Relaxed point defects in Sr4CaSbSi2 (I4/mcm)

Each is one defect in a periodic cell, named by the atoms that it adds and removes. Nearby atoms may have rearranged, and its site needn't be the most stable one. Unless it was free, the lattice is the bulk crystal's, which may come from another functional.

One Ca vacancy (Ca5Sb6Si12Sr24, net moment 4 μB), relaxed in r2SCAN:
47
Lattice="4.0483 4.0483 7.893 -8.0966 8.0966 0 12.145 -28.3382 7.893" pbc="T T T"
Ca -4.048 4.048 0
Sr 1.338 -2.489 2.021
Sr -2.499 -1.351 2.023
Sr -1.347 2.476 2.015
Sr 2.596 -6.649 2.189
Sb 4.059 -12.109 3.94
Sb -4.041 4.043 3.886
Sb 0.021 0.043 4.114
Sr 5.49 -14.766 5.703
Sr 2.604 -9.513 5.729
Sr 1.422 -5.473 5.726
Sr -1.428 -2.622 5.708
Sr 2.621 -1.475 5.695
Sr -2.627 1.451 5.716
Sr -1.461 5.489 5.709
Sr 1.567 2.698 5.864
Ca 0.017 -0.012 7.81
Si 7.372 -21.218 7.899
Si 9.038 -19.35 7.891
Si 5.037 -16.925 7.9
Si 3.167 -15.268 7.898
Si 7.205 -13.043 7.888
Ca 4.042 -12.142 7.858
Si 4.949 -8.995 7.892
Si 3.148 -7.198 7.894
Ca 4.055 -4.051 7.928
Si 0.891 -3.15 7.898
Si 4.93 -0.925 7.888
Si 3.059 0.732 7.885
Si -0.941 3.156 7.895
Si 0.724 5.025 7.887
Ca 8.08 -16.181 7.976
Sr 6.53 -18.891 9.922
Sr 9.558 -21.682 10.077
Sr 10.724 -17.644 10.07
Sr 5.475 -14.718 10.091
Sr 9.524 -13.571 10.077
Sr 6.674 -10.721 10.06
Sr 5.493 -6.68 10.057
Sr 2.606 -1.427 10.083
Sb 8.076 -16.236 11.672
Sb 4.037 -4.084 11.846
Sb 12.138 -20.237 11.9
Sr 5.501 -9.544 13.597
Sr 9.444 -18.67 13.771
Sr 10.595 -14.842 13.763
Sr 6.758 -13.705 13.765
